Relaxed structures from a DFT study of these cases:
- an O vacancy with added S near the interface of amorphous Al2O3 on amorphous InGaZnO4
- an O vacancy near the interface of amorphous Al2O3 on amorphous InGaZnO4

They can include metastable forms and reference structures, such as a clean host or a free molecule. Learned potentials proposed many of the starting structures, and made any amorphous part.

A periodic cell (Al52Ga20In20O157SZn20, charge +3, net moment 1 μB), relaxed in r2SCAN:
270
Lattice="11 0 0 0 11 0 0 0 25.6374" pbc="T T T"
O 7.574 9.414 0.146
Ga 8.365 3.656 0.249
O 0.197 9.925 0.203
In 2.521 3.87 0.436
Zn 6.834 0.16 0.537
Zn 3.588 0.469 0.653
O 8.944 5.263 1.024
In 10.877 6.068 1.043
O 5.72 2.997 1.122
Ga 5.6 4.859 1.08
In 3.25 7.441 1.083
O 1.218 7.73 1.109
In 9.382 9.025 1.105
O 3.853 5.436 1.163
O 3.055 2.156 1.599
O 9.109 2.593 1.577
Zn 0.011 2.83 1.647
O 3.314 9.665 1.604
O 0.446 0.904 1.725
S 6.299 7.748 1.846
Zn 1.435 9.814 1.766
O 5.619 0.219 2.106
O 0.943 4.45 2.121
O 9.734 7.41 2.545
Ga 5.822 1.963 2.581
O 4.86 7.711 2.591
O 8.875 10.464 2.601
O 6.447 5.286 2.67
Zn 8.413 5.779 2.894
Ga 10.45 0.258 3.129
Ga 2.921 1.971 3.405
In 4.417 9.941 3.401
Zn 8.86 2.85 3.474
O 0.498 9.674 3.49
O 1.421 6.718 3.628
O 7.204 1.932 3.772
O 4.672 2.611 3.892
Ga 1.465 4.839 3.876
Ga 10.971 7.855 3.864
O 2.966 0.294 4.108
Zn 5.234 4.734 4.054
O 9.279 4.549 4.211
O 1.698 2.954 4.303
O 6.17 9.609 4.441
In 7.759 10.978 4.418
O 10.061 1.443 4.467
O 3.372 5.065 4.467
Zn 3.163 6.943 4.535
O 3.29 8.744 4.989
Zn 1.753 10.017 4.983
O 8.035 6.903 5.238
Ga 5.754 2.342 5.521
In 6.349 7.946 5.543
Zn 0.126 2.81 5.577
O 6.261 4.147 5.593
O 10.905 7.966 5.67
O 0.927 4.824 5.759
O 9.026 10.083 5.821
In 8.395 4.927 6.025
O 6.801 0.965 6.094
O 4.869 6.72 6.223
In 2.821 3.863 6.258
O 4.166 2.175 6.55
Zn 0.46 6.395 6.716
O 1.058 10.604 6.715
In 9.073 8.174 6.752
In 9.999 0.485 7.016
Zn 2.777 0.804 7.085
O 1.48 2.424 7.115
O 9.727 2.614 7.059
In 3.763 8.246 7.106
Zn 5.654 5.226 7.441
O 9.629 6.161 7.439
O 4.207 10.292 7.373
O 6.979 8.672 7.542
O 1.815 7.583 7.657
In 6.42 10.818 7.759
O 3.95 4.392 7.931
O 7.489 4.461 7.853
Ga 0.917 9.212 7.937
O 8.42 0.343 8.444
Ga 4.367 2.656 8.546
O 10.194 8.893 8.501
In 8.059 2.55 8.555
O 6.041 1.869 8.661
In 0.274 3.067 8.746
O 3.34 1.089 9.103
Zn 8.662 5.501 9.068
O 10.927 0.967 9.164
O 4.208 8.283 9.175
O 5.868 6.075 9.253
Ga 3.917 10.172 9.34
O 1.968 9.697 9.404
In 6.332 8.1 9.622
O 9.506 3.803 9.663
Zn 2.227 7.583 9.72
O 5.789 10.327 9.808
Zn 1.605 0.531 9.992
O 1.661 3.907 10.009
Ga 9.986 7.937 10.141
O 8.297 7.108 10.163
In 9.382 0.209 10.423
O 4.501 3.404 10.364
Ga 4.695 5.263 10.392
O 0.458 6.92 10.417
Zn 6.05 1.314 10.572
O 7.947 1.753 10.643
O 3.186 6.353 10.823
Ga 2.853 3.019 11.187
O 9.74 9.365 11.297
O 2.12 1.403 11.583
In 1.19 5.322 11.65
In 9.163 3.032 11.738
O 3.448 9.376 11.761
O 5.437 5.901 12.036
Zn 7.503 6.391 12.002
Ga 4.262 7.496 11.982
O 5.944 8.44 12
O 10.112 1 12.31
O 5.215 1.197 12.255
O 0.002 3.63 12.327
Zn 5.047 10.3 12.443
O 8.159 4.683 12.455
O 2.805 4.179 12.588
Ga 0.862 1.279 12.895
Ga 9.817 8.98 13.127
Ga 2.299 9.136 13.244
O 8.336 7.795 13.254
Zn 4.353 4.842 13.444
O 0.552 8.305 13.393
O 3.241 7.397 13.476
O 0.506 5.643 13.641
Ga 6.004 2.011 13.668
O 7.878 2.204 13.717
Ga 6.722 8.459 13.826
O 1.517 10.781 13.77
O 5.908 3.813 13.981
Al 0.025 4.012 14.125
Al 7.739 4.126 14.079
O 6.286 10.219 14.082
O 0.628 2.303 14.379
Al 0.626 7.027 14.64
O 9.525 10.034 14.603
In 9.352 1.141 14.841
O 9.384 3.854 14.898
O 3.11 9.293 15.048
O 7.433 5.641 15.05
O 5.706 7.649 15.236
O 4.112 5.724 15.297
Al 3.623 7.557 15.295
O 5.347 1.481 15.355
Al 1.913 10.498 15.509
O 10.207 7.311 15.633
O 3.038 3.401 15.731
O 1.968 6.805 15.714
Al 6.198 10.965 15.687
Al 5.795 5.762 15.837
O 0.676 4.267 15.962
Al 2.446 5.067 16.028
Al 8.646 6.546 16.029
Al 1.36 2.522 16.065
Al 9.823 9.049 16.13
O 7.836 0.369 16.237
O 2.217 1.01 16.263
Al 4.582 2.8 16.35
O 8.149 8.297 16.317
O 0.5 9.72 16.306
O 10.481 1.915 16.579
Al 9.745 3.612 16.71
O 5.707 4.155 16.751
O 5.529 9.794 16.805
Al 6.495 8.255 16.937
O 8.909 5.213 17.211
O 8.03 2.888 17.275
O 3.934 7.705 17.269
O 6.612 6.428 17.392
Al 7.224 4.412 17.631
O 2.749 10.227 17.737
Al 7.878 1.223 17.783
O 2.494 5.232 17.805
Al 4.181 9.343 17.84
O 4.267 1.988 17.873
O 1.53 2.614 18.023
Al 1.014 9.635 18.008
Al 2.626 1.091 18.096
Al 2.702 6.902 18.296
O 10.14 9.137 18.405
O 10.323 3.576 18.501
O 1.351 7.999 18.526
O 6.45 0.611 18.635
Al 10.86 1.824 18.607
Al 1.17 4.327 18.655
O 6.717 8.546 18.718
O 0.833 0.222 18.805
O 9.284 0.873 18.776
O 0.142 5.783 18.939
Al 9.451 5.105 19.195
Al 7.196 6.841 19.157
Al 10.688 7.49 19.23
O 7.428 4.82 19.349
O 8.94 6.895 19.303
Al 5.075 1.604 19.423
O 4.548 9.401 19.646
Al 9.473 10.322 19.582
Al 6.366 10.048 19.747
O 3.318 0.971 19.858
O 3.443 6.78 19.913
O 1.95 4.239 20.33
O 0.448 1.934 20.416
O 5.894 2.918 20.433
O 5.95 6.476 20.398
O 7.984 10.179 20.451
Al 0.96 0.208 20.678
Al 4.821 7.831 20.733
Al 6.145 4.719 20.802
O 5.569 0.439 20.864
O 9.706 4.757 20.925
O 2.096 9.764 20.858
Al 3.739 10.567 20.882
O 0.066 7.54 20.971
O 10.437 10.357 21.022
Al 2.934 5.537 21.059
Al 1.307 3.007 21.444
O 6.149 8.863 21.529
Al 6.579 1.758 21.72
O 4.378 4.74 21.788
Al 0.007 5.816 21.751
Al 1.631 8.175 21.752
O 1.753 6.294 22.12
O 3.622 8.08 22.079
Al 7.608 9.658 22.081
O 8.219 2.41 22.179
Al 8.848 4.231 22.387
O 7.128 4.911 22.369
O 0.979 0.471 22.501
O 2.681 2.456 22.501
O 0.407 3.97 22.578
O 3.837 10.923 22.69
Al 10.585 10.248 22.813
Al 4.117 3.381 22.898
O 9.04 9.079 22.945
O 7.08 0.18 22.98
O 5.569 2.369 23.074
O 9.782 5.942 23.073
O 0.725 8.863 23.248
Al 2.447 0.835 23.286
Al 5.365 10.92 23.588
Al 9.292 7.478 23.714
Al 4.109 8.043 23.728
Al 8.594 1.616 23.752
Al 6.591 5.753 23.833
O 9.965 0.527 24.112
O 9.293 3.523 24.162
O 7.645 7.123 24.241
Al 0.081 3.903 24.266
O 5.229 6.791 24.339
O 5.327 9.27 24.256
O 4.079 3.515 24.666
O 2.742 8.098 24.79
O 2.135 0.494 24.955
Al 5.692 2.565 24.954
Al 6.484 8.191 25.036
Al 0.936 8.432 24.986
O 5.15 0.804 25.113
O 7.482 1.921 25.133
O 6.659 4.53 25.137
O 1.004 5.117 25.147
O 10.219 7.665 25.207
O 0.576 2.561 25.318
Al 0.403 0.735 25.44

A periodic cell (Al52Ga20In20O157SZn20, charge +2), relaxed in r2SCAN:
270
Lattice="11 0 0 0 11 0 0 0 25.6374" pbc="T T T"
O 7.647 9.617 0.086
Ga 8.288 3.712 0.256
O 0.213 9.922 0.26
In 2.481 3.814 0.504
Zn 6.835 0.279 0.581
Zn 3.573 0.405 0.699
In 3.272 7.347 0.859
O 8.904 5.291 1.069
In 10.858 6.085 1.096
S 5.715 7.5 1.138
O 1.258 7.688 1.061
In 9.344 9.06 1.122
O 5.777 3.149 1.223
Ga 5.617 5.045 1.272
O 3.751 5.328 1.32
O 3.07 2.107 1.639
O 8.976 2.616 1.595
O 0.358 0.935 1.743
Zn 10.878 2.832 1.664
O 3.35 9.583 1.67
Zn 1.462 9.635 1.822
O 5.616 0.295 2.13
O 0.845 4.409 2.163
O 9.666 7.451 2.548
O 5.942 8.252 2.548
Ga 5.778 2.034 2.633
O 8.838 10.42 2.693
Zn 8.443 5.686 2.947
O 6.389 5.433 2.984
Ga 10.43 0.225 3.156
Ga 2.903 1.958 3.448
In 4.535 9.943 3.409
Zn 8.805 2.773 3.52
O 0.485 9.647 3.518
O 1.156 6.647 3.68
O 7.129 1.9 3.864
O 4.625 2.658 3.948
Ga 1.292 4.764 3.946
Ga 10.796 7.882 3.966
O 3.039 0.277 4.124
O 9.314 4.464 4.24
Zn 5.083 4.703 4.234
O 1.65 2.902 4.346
O 10.024 1.427 4.459
In 6.362 7.5 4.516
In 7.724 10.935 4.534
O 3.213 5.099 4.556
Zn 2.841 6.947 4.576
O 6.122 9.569 4.745
O 3.321 8.691 4.893
Zn 1.814 10.019 4.954
O 8.166 6.881 5.143
Ga 5.779 2.314 5.571
Zn 0.095 2.681 5.634
O 6.28 4.108 5.647
O 0.821 4.757 5.841
O 10.841 8.008 5.77
O 9.036 10.08 5.896
In 8.411 4.914 6.035
O 5.147 6.691 6.018
O 6.86 0.991 6.209
In 2.76 3.867 6.329
O 4.157 2.181 6.563
Zn 0.408 6.392 6.731
O 1.115 10.579 6.692
In 8.898 8.17 6.803
In 4.144 8.246 6.928
Zn 2.793 0.781 7.085
O 9.75 2.481 7.135
In 10.042 0.348 7.191
O 1.48 2.382 7.156
O 4.271 10.297 7.337
Zn 5.707 5.246 7.417
O 9.575 6.175 7.454
O 1.998 7.516 7.479
O 7.042 8.684 7.774
Ga 1.012 9.078 7.792
In 6.455 10.751 7.806
O 3.99 4.41 7.93
O 7.526 4.418 7.859
Ga 4.376 2.643 8.53
O 10.286 8.876 8.454
O 8.42 0.292 8.562
In 8.057 2.501 8.556
O 6.044 1.853 8.678
In 0.269 3.008 8.786
O 3.334 1.072 9.083
Zn 8.647 5.48 9.092
O 4.287 8.226 9.056
O 10.933 0.92 9.261
O 5.944 6.022 9.278
O 2.021 9.623 9.31
Ga 3.922 10.113 9.264
Zn 2.345 7.469 9.523
O 9.501 3.771 9.675
In 6.376 8.067 9.678
O 5.707 10.348 9.899
Zn 1.642 0.415 9.986
O 1.675 3.897 9.992
Ga 10.065 7.94 10.095
O 8.383 7.079 10.214
O 0.538 6.903 10.33
O 4.504 3.373 10.363
Ga 4.738 5.229 10.392
In 9.36 0.208 10.521
Zn 6.007 1.343 10.58
O 7.923 1.749 10.702
O 3.228 6.335 10.784
Ga 2.848 2.99 11.17
O 9.798 9.345 11.3
O 2.079 1.383 11.558
In 1.211 5.328 11.614
In 9.149 3.055 11.737
O 3.442 9.338 11.761
O 5.44 5.889 12.048
Zn 7.534 6.39 12.003
Ga 4.25 7.477 11.973
O 5.951 8.417 11.987
O 5.17 1.21 12.272
O 10.988 3.652 12.303
Zn 5.072 10.296 12.326
O 10.079 1.004 12.435
O 8.125 4.672 12.47
O 2.807 4.166 12.562
Ga 0.873 1.27 12.914
Ga 9.825 8.953 13.125
Ga 2.31 9.128 13.248
O 8.331 7.79 13.268
Zn 4.335 4.846 13.442
O 0.562 8.297 13.4
O 3.246 7.376 13.482
O 0.547 5.641 13.628
Ga 5.964 2.017 13.678
O 7.833 2.211 13.752
Ga 6.709 8.458 13.816
O 1.523 10.773 13.786
O 5.878 3.818 14.014
Al 0.037 4.02 14.102
Al 7.72 4.111 14.092
O 6.28 10.218 14.056
O 0.709 2.355 14.356
Al 0.636 7.017 14.639
O 9.518 10.012 14.597
In 9.33 1.122 14.803
O 9.393 3.862 14.876
O 7.426 5.63 15.06
O 3.105 9.281 15.058
O 5.705 7.644 15.234
O 4.104 5.721 15.313
Al 3.623 7.549 15.299
O 5.326 1.473 15.369
Al 1.914 10.491 15.527
O 10.205 7.3 15.619
O 3.036 3.408 15.748
O 1.964 6.808 15.73
Al 6.188 10.957 15.663
Al 5.789 5.75 15.841
O 0.667 4.28 15.975
Al 2.439 5.069 16.042
Al 8.643 6.54 16.024
Al 1.361 2.531 16.058
Al 9.819 9.039 16.114
O 7.824 0.36 16.225
O 2.208 1.015 16.269
O 8.152 8.287 16.327
O 0.488 9.717 16.316
Al 4.576 2.8 16.361
O 10.479 1.919 16.54
Al 9.749 3.618 16.689
O 5.7 4.152 16.77
O 5.523 9.793 16.791
Al 6.489 8.253 16.932
O 8.903 5.213 17.209
O 8.025 2.889 17.258
O 3.93 7.71 17.274
O 6.6 6.428 17.395
Al 7.224 4.411 17.636
O 2.732 10.23 17.728
Al 7.86 1.223 17.766
O 2.486 5.236 17.819
Al 4.172 9.354 17.826
O 4.252 1.996 17.887
O 1.516 2.622 18.026
Al 0.998 9.642 18.021
Al 2.612 1.099 18.103
Al 2.695 6.908 18.299
O 10.138 9.145 18.426
O 10.307 3.579 18.494
O 1.344 8.004 18.534
O 6.434 0.622 18.635
Al 10.849 1.835 18.6
Al 1.152 4.336 18.656
O 6.702 8.55 18.712
O 0.822 0.238 18.809
O 9.277 0.883 18.751
O 0.123 5.79 18.93
Al 9.437 5.108 19.203
Al 7.183 6.845 19.155
Al 10.673 7.496 19.232
O 8.925 6.901 19.303
Al 5.061 1.606 19.435
O 7.427 4.822 19.355
O 4.525 9.423 19.628
Al 9.462 10.343 19.578
Al 6.348 10.048 19.75
O 3.305 0.975 19.865
O 3.437 6.779 19.913
O 1.911 4.264 20.345
O 0.426 1.961 20.419
O 5.89 2.93 20.438
O 5.933 6.479 20.39
O 7.97 10.226 20.435
Al 0.933 0.24 20.688
Al 4.811 7.848 20.702
Al 6.129 4.732 20.82
O 5.558 0.451 20.878
O 9.698 4.774 20.939
O 2.052 9.799 20.856
Al 3.711 10.568 20.9
O 0.051 7.551 20.97
O 10.408 10.397 21.028
Al 2.921 5.548 21.069
Al 1.266 3.036 21.464
O 6.161 8.879 21.457
Al 6.586 1.788 21.715
O 4.357 4.723 21.785
Al 0 5.837 21.766
Al 1.604 8.21 21.75
O 3.604 8.184 22.016
O 1.752 6.333 22.128
Al 7.58 9.712 22.064
O 8.204 2.474 22.199
Al 8.826 4.287 22.419
O 7.095 4.944 22.396
O 0.941 0.503 22.515
O 2.633 2.485 22.524
O 0.391 4.011 22.61
O 3.796 10.981 22.699
Al 10.542 10.296 22.822
Al 4.086 3.38 22.917
O 9.002 9.133 22.94
O 7.107 0.26 22.962
O 5.504 2.293 23.085
O 9.757 5.988 23.068
O 0.653 8.888 23.236
Al 2.401 0.864 23.313
Al 5.347 0.142 23.573
Al 9.283 7.529 23.702
Al 4.125 8.187 23.659
Al 8.553 1.637 23.763
Al 6.535 5.831 23.847
O 9.938 0.557 24.146
O 5.379 9.411 24.114
O 9.275 3.58 24.194
O 5.134 6.837 24.192
O 7.608 7.22 24.177
Al 0.067 3.921 24.304
O 4.044 3.535 24.681
O 2.714 8.219 24.687
Al 6.598 8.452 24.926
O 2.119 0.505 24.985
Al 5.65 2.676 25.044
Al 0.906 8.463 24.968
O 7.429 2.006 25.123
O 5.121 0.887 25.179
O 6.601 4.618 25.174
O 0.985 5.127 25.199
O 10.189 7.694 25.217
O 0.562 2.571 25.348
Al 0.393 0.736 25.502

A periodic cell (Al52Ga20In20O157SZn20, charge +4), relaxed in r2SCAN:
270
Lattice="11 0 0 0 11 0 0 0 25.6374" pbc="T T T"
O 0.171 9.934 0.239
Ga 8.261 3.909 0.436
O 7.44 9.211 0.365
Zn 6.829 0.036 0.508
In 2.33 3.789 0.458
Ga 5.163 4.697 0.537
Zn 3.584 0.413 0.68
In 10.815 6.099 1.042
O 5.794 2.976 1.057
O 3.581 5.386 1.141
O 1.121 7.77 1.124
In 9.367 9.007 1.126
In 3.125 7.414 1.198
O 8.815 5.472 1.3
O 3.069 2.137 1.58
O 9.013 2.724 1.614
O 3.303 9.603 1.637
Zn 10.912 2.842 1.736
O 0.407 0.942 1.77
Zn 1.426 9.836 1.766
O 5.579 0.184 2.056
O 0.847 4.488 2.147
S 6.213 7.02 2.121
O 6.043 5.41 2.245
Ga 5.841 1.923 2.506
O 9.862 7.517 2.637
O 8.92 10.472 2.601
O 4.781 7.554 2.683
Ga 10.477 0.246 3.199
Zn 8.721 6.008 3.265
Ga 2.944 1.981 3.39
In 4.463 9.9 3.391
Zn 8.815 2.845 3.536
O 0.604 9.741 3.543
O 1.612 6.785 3.561
O 7.208 1.856 3.712
O 4.712 2.619 3.815
Ga 1.552 4.897 3.841
Zn 5.247 4.621 3.948
Ga 0.173 7.918 3.88
O 3.071 0.319 4.104
O 1.723 2.993 4.256
O 9.436 4.46 4.31
O 6.261 9.469 4.304
O 3.44 5.053 4.443
In 7.757 10.913 4.378
O 10.088 1.439 4.534
Zn 3.374 6.951 4.492
O 3.359 8.764 4.998
Zn 1.876 10.086 5.019
O 8.091 6.768 5.107
O 6.386 4.104 5.42
Ga 5.778 2.323 5.467
Zn 0.122 2.961 5.522
In 6.448 7.887 5.521
O 1.003 4.905 5.717
O 10.96 7.951 5.671
O 9.069 10.069 5.773
O 6.762 0.892 6.013
In 8.459 4.826 6.089
In 2.855 3.892 6.239
O 4.921 6.724 6.216
O 4.196 2.211 6.505
In 9.139 8.189 6.746
O 1.085 10.648 6.703
Zn 0.506 6.414 6.758
In 10.027 0.577 6.884
O 9.695 2.735 7.008
Zn 2.793 0.862 7.078
O 1.471 2.483 7.071
In 3.804 8.266 7.092
O 9.635 6.172 7.434
O 4.238 10.32 7.35
Zn 5.66 5.302 7.495
O 7.043 8.642 7.492
O 1.851 7.625 7.664
In 6.46 10.816 7.732
O 3.986 4.412 7.907
O 7.438 4.477 7.86
Ga 0.949 9.261 7.937
O 8.468 0.384 8.348
Ga 4.411 2.687 8.536
O 10.231 8.905 8.497
O 6.065 1.867 8.633
In 8.071 2.567 8.56
In 0.288 3.114 8.727
O 10.96 1.011 9.088
O 3.365 1.13 9.069
Zn 8.638 5.522 9.079
O 4.24 8.31 9.156
O 5.9 6.106 9.304
Ga 3.945 10.204 9.3
O 2.004 9.744 9.399
O 9.509 3.828 9.647
Zn 2.268 7.612 9.718
In 6.355 8.13 9.66
O 5.832 10.335 9.768
Zn 1.621 0.583 9.964
O 1.684 3.932 9.991
Ga 10.017 7.941 10.133
O 8.319 7.127 10.166
In 9.432 0.208 10.338
O 4.529 3.427 10.355
Ga 4.731 5.281 10.442
O 0.495 6.934 10.401
Zn 6.084 1.299 10.562
O 7.976 1.736 10.602
O 3.218 6.375 10.825
Ga 2.876 3.04 11.171
O 9.741 9.378 11.265
O 2.156 1.419 11.566
In 1.204 5.336 11.641
In 9.184 3.012 11.725
O 3.453 9.375 11.773
Zn 7.533 6.394 12.02
Ga 4.271 7.512 12.003
O 5.949 8.466 11.992
O 5.457 5.921 12.081
O 10.155 1.007 12.204
O 5.233 1.204 12.239
O 0.035 3.613 12.308
O 8.176 4.672 12.431
Zn 5.021 10.319 12.471
O 2.816 4.194 12.577
Ga 0.872 1.295 12.86
Ga 9.814 9.014 13.095
Ga 2.289 9.138 13.239
O 8.339 7.816 13.25
O 0.541 8.32 13.376
Zn 4.349 4.846 13.466
O 3.226 7.393 13.48
O 0.466 5.652 13.612
Ga 6.012 2.009 13.665
O 7.89 2.195 13.688
O 1.528 10.798 13.744
Ga 6.723 8.478 13.821
O 5.918 3.813 13.968
Al 0.028 4.006 14.099
Al 7.745 4.122 14.057
O 6.269 10.23 14.095
O 0.588 2.27 14.379
Al 0.61 7.032 14.615
O 9.519 10.078 14.565
In 9.363 1.181 14.861
O 9.386 3.837 14.875
O 7.442 5.638 15.039
O 3.083 9.289 15.054
O 5.7 7.649 15.225
O 4.096 5.725 15.315
Al 3.593 7.551 15.3
O 5.348 1.493 15.357
Al 1.901 10.518 15.484
O 10.201 7.344 15.617
O 3.029 3.408 15.749
O 1.941 6.792 15.701
Al 6.195 10.977 15.701
Al 5.791 5.767 15.814
O 0.661 4.262 15.921
Al 8.641 6.577 16.004
Al 1.359 2.52 16.072
Al 2.412 5.065 16.051
Al 9.806 9.088 16.083
O 7.842 0.387 16.239
O 2.227 1.012 16.267
O 8.137 8.329 16.283
O 0.479 9.76 16.285
Al 4.577 2.803 16.361
O 10.501 1.933 16.607
Al 9.797 3.652 16.68
O 5.712 4.159 16.735
O 5.512 9.797 16.808
Al 6.488 8.264 16.914
O 8.07 2.92 17.248
O 8.959 5.25 17.187
O 3.905 7.691 17.276
O 6.634 6.431 17.361
Al 7.244 4.434 17.577
Al 7.883 1.26 17.776
O 2.394 5.24 17.838
Al 4.167 9.327 17.845
O 2.744 10.227 17.762
O 4.271 2 17.894
O 1.545 2.624 18.035
Al 0.997 9.658 17.983
Al 2.625 1.098 18.108
Al 2.671 6.903 18.317
O 10.116 9.196 18.404
O 10.38 3.652 18.475
O 1.295 7.99 18.459
O 6.455 0.633 18.619
Al 10.863 1.845 18.593
O 6.703 8.543 18.698
O 0.825 0.233 18.791
O 9.271 0.925 18.796
Al 1.185 4.294 18.793
Al 7.183 6.844 19.131
Al 9.433 5.111 19.162
O 8.943 6.903 19.244
Al 10.654 7.578 19.203
O 7.446 4.819 19.298
O 0.197 5.813 19.303
Al 5.083 1.62 19.446
Al 9.453 10.371 19.6
O 4.543 9.374 19.657
Al 6.351 10.066 19.698
O 3.289 0.988 19.879
O 3.414 6.758 19.926
O 0.444 1.951 20.38
O 5.949 6.44 20.375
O 7.953 10.139 20.443
O 5.925 2.898 20.488
O 1.955 4.155 20.461
Al 0.968 0.23 20.654
O 5.542 0.421 20.833
Al 6.235 4.689 20.779
Al 4.805 7.788 20.764
O 9.645 4.738 20.869
O 10.967 7.778 20.946
O 2.094 9.758 20.859
Al 3.737 10.573 20.866
O 10.411 10.454 21.038
Al 2.893 5.534 21.107
Al 10.866 6.012 21.432
Al 1.21 2.938 21.56
O 6.111 8.786 21.592
Al 6.577 1.69 21.817
Al 1.587 8.212 21.762
O 4.351 4.799 21.889
O 1.586 6.3 22.012
O 3.59 7.959 22.138
Al 7.567 9.626 22.077
O 8.243 2.351 22.309
O 7.218 4.858 22.316
Al 9.005 4.144 22.38
O 1.006 0.533 22.473
O 0 3.587 22.643
O 2.632 2.543 22.696
O 3.806 10.889 22.685
Al 10.578 10.313 22.814
O 6.922 0.08 22.944
O 9.826 5.986 22.949
Al 4.124 3.439 22.978
O 9.03 9.128 22.96
O 5.555 2.409 23.117
Al 2.453 0.837 23.321
O 0.721 8.923 23.271
Al 9.309 7.492 23.648
Al 5.298 10.71 23.602
Al 6.668 5.699 23.744
Al 4.069 7.864 23.794
Al 8.704 1.745 23.923
O 10.023 0.575 24.167
O 7.649 7.107 24.157
Al 10.982 3.868 24.328
O 5.272 9.097 24.34
O 9.193 3.579 24.391
O 5.242 6.62 24.441
O 4.157 3.616 24.789
O 2.69 7.972 24.832
Al 5.769 2.36 24.936
O 2.113 0.483 24.986
Al 0.903 8.434 24.993
O 5.075 0.689 25.07
O 6.72 4.523 25.085
O 0.891 5.119 25.131
Al 6.484 8.042 25.087
O 7.46 1.687 25.166
O 10.175 7.667 25.188
O 0.562 2.573 25.406
Al 0.396 0.734 25.494
